Relaxed structures from a DFT study of randomly placed H atoms on N sites in Mo2N (I41/amd); 3.1 per 100 lattice sites, or 9% of the N sites

They can include metastable forms, forms that only their symmetry keeps from distorting, and reference structures, such as a clean host or a free molecule. Many lattices were held, and may come from another functional. Learned potentials proposed many of the starting structures, and made any amorphous part.

A periodic cell (6 H, 128 Mo and 58 N atoms), relaxed in PBEsol with the lattice free:
192
Lattice="-6.2921 -10.4905 -4.0052 10.4965 -6.2969 -4.0126 2.089 -6.2752 11.9771" pbc="T T T"
Mo 2.113 -14.688 -6.165
Mo 4.206 -16.776 -5.963
Mo 4.202 -12.581 -6.027
N 4.199 -14.66 -5.945
N 2.097 -14.689 -4.06
N 6.298 -14.702 -4.059
Mo 6.305 -12.601 -4.06
N -2.084 -10.473 -4.065
N 2.105 -10.518 -4.08
N 6.305 -10.524 -4.111
Mo 6.302 -8.419 -4.059
Mo -2.103 -12.583 -4.011
Mo 2.119 -12.597 -3.992
Mo -4.182 -10.506 -3.853
Mo 4.2 -10.492 -3.86
Mo 8.405 -10.5 -3.852
Mo 0.002 -14.603 -3.814
Mo 4.197 -14.644 -3.845
Mo 0.007 -10.518 -3.845
Mo -0.012 -8.405 -2.174
Mo 4.2 -4.217 -2.16
N 2.103 -16.75 -2.117
Mo 4.208 -16.77 -2.06
N 6.308 -16.811 -2.119
Mo -4.158 -12.577 -2.07
Mo -4.195 -8.357 -2.149
Mo 4.198 -8.398 -2.11
Mo 8.409 -8.397 -2.066
Mo 6.303 -14.682 -1.957
Mo 2.103 -14.646 -1.963
H -2.072 -12.569 -2.03
Mo 0.005 -12.578 -2.038
H 2.088 -12.567 -2.013
Mo 4.167 -12.588 -2.046
Mo 8.426 -12.598 -2.047
Mo -2.093 -10.509 -1.971
Mo 2.098 -10.495 -1.978
Mo 6.295 -10.488 -2.011
N -2.102 -8.391 -1.957
N 2.076 -8.394 -1.963
N 6.294 -8.375 -1.968
Mo -2.102 -6.292 -2.024
Mo 2.128 -6.281 -2.001
Mo 6.306 -6.265 -1.998
N 6.302 -12.587 -1.947
N 2.094 -4.197 -1.907
N 6.296 -4.164 -1.901
Mo 4.193 -18.878 -0.183
Mo 0.02 -14.659 -0.202
Mo 4.188 -14.674 -0.18
Mo -4.172 -10.488 -0.196
Mo 0.007 -10.495 -0.213
Mo 4.185 -10.492 -0.194
Mo 8.434 -10.503 -0.188
Mo 8.41 -6.294 -0.184
Mo -2.104 -12.563 -0.063
N -0.012 -8.399 -0.064
Mo 4.196 -6.295 -0.134
N 0.01 -4.216 -0.059
N 4.206 -4.189 -0.064
Mo 0.006 -2.098 -0.104
Mo 2.097 -16.782 -0.002
N 4.204 -16.766 0.044
Mo 6.302 -16.74 -0.019
N -4.19 -12.591 0.022
N -0.007 -12.582 0.043
Mo 2.103 -12.568 -0.037
N 4.191 -12.582 0.047
N 8.405 -12.606 0.05
N 4.177 -8.4 -0.022
N 8.377 -8.408 0.022
Mo -0.002 -6.303 0.034
N -0.002 -16.745 0.061
Mo 6.297 -12.585 0.122
Mo 6.288 -8.353 0.116
Mo 10.483 -8.375 0.052
Mo 2.089 -8.332 0.141
Mo -2.1 -8.347 0.161
Mo 2.105 -4.169 0.176
Mo 2.09 -18.874 1.829
N 4.2 -18.868 1.91
N -0.005 -14.666 1.912
Mo 2.106 -14.686 1.915
N 4.199 -14.688 1.906
Mo 6.299 -14.668 1.93
N 8.405 -14.689 1.902
N -0.005 -10.484 1.877
N 4.189 -10.487 1.893
N 8.401 -10.491 1.893
Mo 10.495 -10.464 1.902
Mo 6.293 -18.901 2.007
Mo -2.095 -14.679 2.006
Mo -2.095 -10.459 1.97
Mo 2.093 -10.451 1.966
Mo 6.298 -10.477 1.955
Mo -0.006 -8.376 2.033
H 0.001 -6.3 2.008
Mo 2.068 -6.29 1.954
Mo 6.303 -6.272 1.966
N 4.166 -6.245 1.952
Mo 0.002 -4.227 2.039
Mo 4.198 -4.15 2.031
N 0.036 -2.124 1.98
Mo -0.023 -16.761 2.146
Mo 4.212 -16.785 2.134
Mo -4.194 -12.59 2.131
Mo 4.19 -12.578 2.138
Mo 8.378 -12.586 2.139
Mo 4.186 -8.371 2.065
Mo 8.405 -8.381 2.101
Mo -0.021 -12.58 2.155
Mo 2.09 -12.575 3.838
Mo -2.083 -8.397 3.832
Mo 2.085 -8.374 3.825
Mo 6.291 -8.37 3.83
Mo 2.09 -4.191 3.808
Mo 6.28 -20.937 3.93
N 2.145 -18.88 3.9
Mo 2.102 -16.779 3.929
Mo 6.291 -16.815 3.917
Mo -2.105 -16.732 3.925
Mo -2.096 -12.641 3.862
Mo 6.286 -12.58 3.881
Mo 10.495 -12.574 3.92
Mo 4.237 -18.873 4.002
H 6.33 -18.897 3.971
Mo -4.161 -14.681 4.013
H -2.106 -14.664 3.986
Mo -0.044 -14.683 4.017
N 2.046 -14.655 4.009
Mo 4.186 -14.692 4.005
N 6.28 -14.713 4.042
Mo 8.385 -14.69 3.998
Mo -0.015 -10.455 3.998
Mo 4.178 -10.479 3.998
Mo 8.386 -10.482 3.994
N 10.532 -10.472 3.994
Mo -0.002 -6.288 3.984
Mo 4.199 -6.3 4.049
N -2.106 -10.526 4.081
N 2.08 -10.457 4.071
N 6.286 -10.461 4.055
N 2.091 -6.278 4.058
Mo 8.389 -16.853 5.776
Mo -0.004 -16.763 5.805
Mo 4.196 -16.804 5.796
Mo 4.195 -12.606 5.805
Mo 8.392 -12.604 5.795
Mo -2.108 -14.659 5.947
N -2.104 -12.567 5.949
N 2.091 -12.564 5.93
N 2.096 -8.381 5.918
Mo 4.192 -8.366 5.927
N 6.289 -8.364 5.904
N 2.11 -4.2 5.915
Mo 2.091 -18.856 5.994
N -2.092 -16.762 6.025
N 2.098 -16.761 6.033
N 6.293 -16.768 6.015
Mo -0.004 -12.59 6.01
N 6.298 -12.563 5.97
N 10.491 -12.571 6.013
Mo -0.002 -8.395 5.957
Mo 2.071 -14.672 6.108
Mo 6.285 -14.669 6.117
Mo 10.499 -14.671 6.118
Mo 6.281 -10.473 6.139
Mo 10.511 -10.476 6.091
Mo -2.103 -10.498 6.168
Mo 2.044 -10.48 6.159
Mo 2.108 -6.279 6.159
N -4.184 -16.738 7.936
Mo 4.194 -14.673 7.918
Mo 0.001 -14.636 7.924
N 4.15 -12.579 7.87
N 8.392 -12.593 7.879
Mo -0.009 -10.505 7.935
Mo -2.099 -12.585 8.022
H -0.037 -12.6 7.982
Mo 2.043 -12.585 8.013
Mo 4.184 -10.496 7.97
Mo 8.382 -10.484 7.966
Mo 2.095 -8.388 8.022
Mo 6.28 -8.376 7.998
N 4.203 -8.345 8.034
Mo 6.283 -12.568 8.062
Mo 10.493 -12.555 8.097
N -0.009 -8.413 8.062
Mo 2.085 -10.487 9.815
Mo 2.098 -6.281 9.846
N -0.013 -10.482 10.036
Mo 4.162 -8.38 10.109

A periodic cell (6 H, 128 Mo and 58 N atoms), relaxed in PBEsol with the lattice free:
192
Lattice="-8.3964 4.1975 -7.9778 8.3977 4.198 -7.9789 0.0002 -12.5978 -7.9806" pbc="T T T"
Mo -0.002 -4.198 -21.901
N -0.01 -2.096 -21.852
Mo 2.114 -4.205 -20.053
Mo -2.076 -4.214 -20.027
N 2.112 -6.327 -19.889
Mo -4.19 -6.316 -19.798
Mo 0.008 -6.257 -19.815
Mo -0.007 -2.098 -19.764
Mo -0.008 2.061 -19.764
Mo -0.005 4.202 -18.057
Mo -4.197 -4.204 -18.05
Mo 0.008 -4.203 -18.038
N 2.114 -4.234 -17.951
Mo 4.207 -4.172 -18.031
H -2.109 0 -17.957
Mo -0.028 -0.001 -17.985
Mo -2.074 -6.304 -17.872
N -2.104 -4.177 -17.947
Mo -2.095 -2.072 -17.901
Mo 2.109 -2.094 -17.946
N 2.08 -0.011 -17.851
Mo 2.077 -6.316 -17.775
Mo -4.178 -2.092 -16.098
Mo -0.044 -2.102 -16.115
Mo 4.213 -2.105 -16.11
Mo -0.013 2.089 -16.129
Mo -4.188 -6.304 -16.023
Mo 0.005 -6.33 -16.024
Mo 4.193 -6.336 -15.999
N -4.202 -4.186 -15.96
Mo -2.101 -0.007 -15.996
N 0.015 4.168 -15.97
Mo -0.012 6.291 -16.015
Mo -2.046 -8.398 -15.864
Mo 2.103 -8.397 -15.939
Mo 6.272 -8.411 -15.913
Mo -2.094 -4.199 -15.852
N 0.002 -4.214 -15.927
Mo 2.101 -4.23 -15.851
N 4.191 -4.225 -15.928
Mo 6.29 -4.199 -15.892
N -4.188 0.017 -15.899
N -0.009 -0.009 -15.889
N 4.181 -0.007 -15.92
Mo -2.101 4.217 -15.863
Mo -6.284 -8.42 -15.812
Mo -6.297 -4.202 -15.787
Mo 2.095 0.029 -15.784
Mo 2.102 4.211 -15.764
Mo 2.104 -6.328 -14.161
Mo -6.298 -6.32 -14.127
Mo -2.092 -6.321 -14.099
Mo 6.295 -6.334 -14.133
Mo -6.288 -2.092 -14.11
Mo -2.107 -2.141 -14.063
Mo 6.298 -2.098 -14.118
N 4.197 2.118 -14.053
Mo -2.101 6.314 -14.075
Mo -0.023 -8.396 -13.995
Mo 4.231 -8.397 -13.989
N -4.198 -2.098 -14
N 0 -2.083 -14.019
N 4.198 -2.105 -14.009
N -4.19 2.087 -14.025
N -0.022 2.081 -14.018
Mo 2.107 2.094 -13.979
Mo 2.131 6.301 -14.006
Mo -4.2 -8.428 -13.921
N -4.198 -6.33 -13.932
N 0.017 -6.295 -13.931
N 4.199 -6.309 -13.902
Mo -4.174 -4.215 -13.869
Mo 2.099 -2.106 -13.935
Mo -2.106 2.11 -13.931
Mo 0 4.203 -13.875
N 0.014 6.295 -13.913
Mo 0.019 -4.193 -13.84
Mo 4.169 -4.202 -13.843
Mo -4.187 -0.003 -13.791
Mo 0.033 0.005 -13.778
Mo 4.173 -0.005 -13.825
Mo 2.12 4.195 -12.154
Mo -2.125 -8.401 -12.106
N -6.31 -6.315 -12.053
N 2.112 -6.281 -12.066
Mo 6.271 -0.004 -12.052
Mo -2.099 4.156 -12.061
Mo -4.199 -10.473 -12.014
Mo 2.1 -8.386 -11.971
N -2.098 -6.312 -11.995
N 6.301 -6.305 -12.026
Mo -6.291 -4.216 -11.972
Mo -2.095 -4.197 -12.029
Mo 2.099 -4.182 -12.018
N -6.319 -2.113 -12.021
N -2.07 -2.07 -11.984
H 2.112 -2.109 -11.967
N 6.271 -2.114 -12.028
Mo -6.277 0.004 -11.984
Mo -2.094 0.031 -12
Mo 2.1 -0.034 -12.025
H -2.078 2.099 -11.967
Mo 4.178 2.078 -11.952
N -2.092 6.256 -11.978
N -2.112 -10.504 -11.907
Mo 6.295 -4.207 -11.946
Mo -4.199 -2.094 -11.9
Mo 0.033 -2.102 -11.929
Mo 4.168 -2.107 -11.913
Mo -4.169 2.106 -11.931
Mo -0.025 2.101 -11.922
N 2.071 2.088 -11.872
N 6.291 2.112 -11.95
Mo -0.006 -10.498 -11.822
Mo -4.195 -6.294 -11.834
Mo 0.003 -6.286 -11.834
Mo 4.205 -6.271 -11.802
Mo 0.018 -4.174 -10.15
Mo -0.003 0.011 -10.16
Mo -0.005 -8.408 -10.135
Mo -4.191 0.002 -10.148
Mo 4.189 -0.022 -10.069
Mo -4.193 4.196 -10.149
Mo 2.114 -10.508 -9.968
N -2.092 -8.42 -10.011
Mo 2.111 -6.313 -9.972
Mo -4.192 -4.2 -10.039
Mo 4.222 -4.193 -10.024
Mo 2.115 -2.095 -10.003
N 6.287 -0.026 -9.975
Mo -2.078 2.106 -10.016
N -2.106 4.188 -9.97
N 2.11 4.197 -10.042
N 6.288 4.193 -10.035
N 2.087 -8.406 -9.884
Mo -2.126 -6.295 -9.892
N -2.068 -4.194 -9.939
N 2.126 -4.186 -9.918
Mo -6.296 -2.097 -9.926
Mo -2.115 -2.092 -9.899
Mo 6.298 -2.131 -9.931
N -6.282 0.004 -9.878
N -2.095 0.022 -9.903
N 2.078 0.018 -9.939
Mo -6.321 2.09 -9.95
N -6.292 4.185 -9.914
Mo -0.004 4.191 -9.947
Mo 4.207 4.188 -9.93
Mo -2.111 -10.511 -9.803
Mo 2.092 2.116 -9.78
Mo 6.281 2.091 -9.85
N 0.008 -8.388 -8.051
N 0.001 -4.175 -8.066
Mo -4.195 -2.095 -8.146
Mo 4.215 -2.091 -8.144
N -0.015 0.04 -8.059
Mo -0.026 -10.499 -7.997
Mo -0.003 -6.283 -7.985
Mo -0.018 -2.079 -7.998
N -4.2 0.009 -8.039
N 4.201 0.016 -7.951
Mo 0.011 2.132 -8.037
Mo 4.205 2.135 -8.037
N -4.156 4.175 -8.047
H 0.005 4.187 -7.981
H 4.19 4.188 -7.971
Mo -2.109 -4.209 -7.85
Mo -4.215 2.094 -7.934
Mo 2.106 -4.203 -7.823
Mo -2.103 -0.005 -7.802
Mo 2.109 0.002 -7.842
Mo 2.093 2.136 -6.185
Mo -2.109 -2.089 -6.069
Mo 2.106 -2.108 -6.137
Mo -0.008 -8.403 -5.958
Mo -0.01 -4.215 -5.972
Mo -0.019 -0.009 -5.96
H -4.187 2.112 -5.986
Mo -2.126 2.108 -6.024
N 0.002 -6.311 -5.888
N 0.011 -2.11 -5.91
Mo -4.202 0.032 -5.939
Mo 4.239 -0.002 -5.855
N -0.014 2.116 -5.937
N 4.184 2.104 -5.945
Mo -2.11 0.004 -4.165
N 2.118 -2.09 -4.068
N 2.1 2.128 -4.089
Mo 2.104 0.019 -4.028
Mo -0.007 -2.086 -3.834
Mo -0.004 -0.008 -2.152
N -0.001 -0.012 -0.072

A periodic cell (6 H, 128 Mo and 58 N atoms), relaxed in PBEsol with the lattice free:
192
Lattice="-8.4054 8.4053 0.0084 2.1067 2.0949 -11.9606 -10.4971 -10.5009 -3.9849" pbc="T T T"
N -12.611 -4.217 -15.823
Mo -10.492 -6.339 -14.06
Mo -10.505 -2.082 -14.113
Mo -6.289 -2.107 -14.053
Mo -10.483 2.133 -14.113
N -8.404 -6.314 -13.97
Mo -6.306 -6.302 -14.021
Mo -14.693 -2.099 -14.031
N -12.586 -2.127 -13.956
Mo -8.374 -4.183 -13.91
N -4.194 -2.115 -13.891
Mo -8.37 -0.022 -13.89
N -12.584 2.079 -13.894
N -8.386 2.099 -13.936
Mo -12.594 4.186 -13.942
Mo -8.431 -8.416 -13.811
N -8.412 -2.106 -13.829
Mo -12.627 -0.008 -13.829
Mo -12.668 -4.21 -13.743
Mo -6.326 -4.208 -12.112
Mo -2.13 -0.012 -12.12
Mo -10.459 4.188 -12.093
Mo -2.084 4.181 -12.103
Mo -6.246 8.39 -12.105
N -10.529 -6.328 -11.966
N -10.492 -2.116 -12.009
N -6.291 -2.12 -11.958
Mo -14.691 -0.013 -12.034
Mo -10.522 0.009 -11.978
Mo -6.281 -0.005 -12.043
N -10.505 2.103 -12.029
N -6.298 2.114 -11.992
N -6.317 6.292 -11.989
Mo -8.394 -6.282 -11.879
Mo -10.513 -4.203 -11.919
N -14.736 -2.161 -11.949
Mo -12.601 -2.105 -11.853
N -14.703 2.095 -11.918
N -2.095 2.08 -11.942
N 2.085 2.08 -11.913
Mo -6.295 4.202 -11.892
N -10.494 6.296 -11.916
Mo -4.187 -2.052 -11.809
Mo -12.608 2.055 -11.811
Mo -8.394 2.109 -11.828
Mo -4.198 2.085 -11.834
Mo 0.003 2.136 -11.808
Mo -8.402 6.22 -11.765
Mo -4.2 6.293 -11.835
Mo -8.394 -2.111 -11.749
Mo -16.819 -0.045 -10.143
Mo -12.611 0.006 -10.055
Mo -8.393 -0.016 -10.1
Mo -4.195 -0.012 -10.063
Mo -8.357 4.182 -10.053
Mo -12.58 -4.215 -10.017
H -10.51 -4.204 -9.975
Mo -8.447 -4.205 -10.047
N -6.317 -4.192 -10.007
N -2.084 0.004 -10.028
N -6.298 0.063 -9.957
N -10.477 4.193 -9.991
Mo -4.191 4.19 -9.984
N -2.114 4.207 -10.011
N -6.307 8.355 -10.018
N -10.512 -8.387 -9.936
Mo -10.49 -6.266 -9.891
N -14.687 -4.216 -9.912
Mo -14.7 -2.101 -9.867
Mo -10.501 -2.133 -9.914
Mo -6.265 -2.087 -9.862
N -14.728 0.009 -9.943
N -10.5 -0.033 -9.893
Mo -10.543 2.087 -9.932
Mo -6.281 2.159 -9.905
Mo -12.6 4.192 -9.914
H -6.261 4.195 -9.914
Mo -6.301 6.257 -9.89
Mo -8.395 8.387 -9.926
Mo -2.109 -2.102 -9.822
Mo -14.653 2.111 -9.822
Mo -2.1 2.102 -9.83
Mo -12.543 -6.301 -8.162
Mo -12.598 -2.103 -8.119
Mo -8.399 -2.104 -8.074
N -16.805 -0.008 -8.057
Mo -8.416 -6.314 -8.016
Mo -10.497 -4.207 -8.019
N -8.37 -4.199 -7.984
Mo -16.745 -2.101 -8.047
Mo -4.203 -2.123 -8.025
N -12.581 0.023 -7.951
N -8.393 0.022 -8.01
N -4.175 0.022 -7.965
Mo -12.596 2.138 -8.029
Mo -4.201 2.139 -8.022
Mo -0.009 2.056 -8.03
H -12.58 4.21 -7.962
N -8.412 4.23 -7.966
H -4.249 4.187 -7.999
Mo -4.227 6.246 -8.028
Mo -8.393 6.332 -8.024
H -8.409 8.389 -7.956
N -12.587 -4.208 -7.918
Mo -6.254 -4.191 -7.925
Mo -14.689 0.005 -7.856
Mo -6.298 0.019 -7.858
Mo -2.072 0.009 -7.936
Mo -8.399 2.111 -7.93
Mo -10.528 4.204 -7.911
Mo -6.329 4.199 -7.949
Mo -2.117 4.199 -7.914
Mo -6.335 8.396 -7.921
Mo -10.496 -8.382 -7.83
Mo -14.69 -4.166 -7.822
Mo -10.487 0.024 -7.803
Mo -6.279 -6.256 -6.167
Mo -2.091 -2.09 -6.197
N -12.573 -6.285 -6.074
Mo -10.499 -6.349 -6.123
Mo -14.679 -2.107 -6.06
Mo -10.488 -2.052 -6.094
Mo -6.29 -2.112 -6.113
Mo -2.111 2.094 -6.126
Mo -6.305 6.304 -6.12
Mo -8.414 -8.38 -5.969
Mo -4.195 -4.191 -6.018
N -16.78 -2.084 -5.961
N -12.569 -2.103 -6.03
N -8.379 -2.072 -5.992
Mo -10.461 2.122 -6.036
H -8.392 2.115 -5.997
Mo -6.333 2.114 -6.033
Mo -4.195 4.198 -6.016
Mo -8.396 8.401 -6.011
N -8.375 -6.278 -5.918
Mo -8.367 -4.2 -5.884
N -4.176 -2.105 -5.937
Mo -12.583 0.014 -5.868
Mo -8.391 0.042 -5.923
Mo -4.208 0.006 -5.885
N -12.565 2.125 -5.931
N -4.232 2.113 -5.922
Mo -8.399 4.168 -5.877
N -8.405 6.288 -5.932
Mo -12.633 -4.194 -5.818
Mo -10.513 -8.394 -4.094
N -6.297 -6.292 -4.088
Mo -14.692 -4.192 -4.089
N -2.087 -2.088 -4.112
Mo -10.475 0.007 -4.08
Mo -6.299 0.006 -4.094
Mo -6.335 4.208 -4.088
Mo -12.641 -6.293 -3.976
N -10.497 -6.305 -4.042
Mo -10.507 -4.205 -3.963
Mo -6.324 -4.207 -4.024
N -14.728 -2.09 -3.962
N -10.495 -2.101 -4.015
N -6.281 -2.098 -4.009
Mo -14.681 0.033 -4.022
Mo -2.142 -0.008 -4.021
Mo -8.398 2.117 -4.045
N -2.101 2.11 -4.023
Mo -10.458 4.233 -4.005
N -6.298 6.3 -4.025
Mo -16.825 -2.116 -3.87
Mo -12.61 -2.097 -3.935
Mo -8.394 -2.097 -3.896
N -10.489 2.124 -3.945
N -6.301 2.115 -3.95
Mo -8.402 -6.287 -3.836
Mo -4.199 -2.079 -3.839
Mo -12.592 2.091 -3.843
Mo -4.2 2.075 -3.832
Mo -8.392 6.286 -3.827
Mo -8.404 -0.051 -2.128
Mo -4.211 0.003 -2.089
Mo -12.593 4.193 -2.053
Mo -8.394 4.253 -2.13
N -6.323 0.012 -1.984
N -6.303 4.184 -1.975
Mo -4.17 4.186 -1.977
Mo -10.485 6.291 -2.011
Mo -8.387 8.402 -2.043
Mo -6.302 -2.097 -1.906
N -2.096 -0.014 -1.931
Mo -6.256 2.102 -1.857
Mo -2.097 2.081 -1.922
N -10.48 4.19 -1.896
Mo -6.311 6.296 -1.923
Mo -10.549 2.105 -1.848
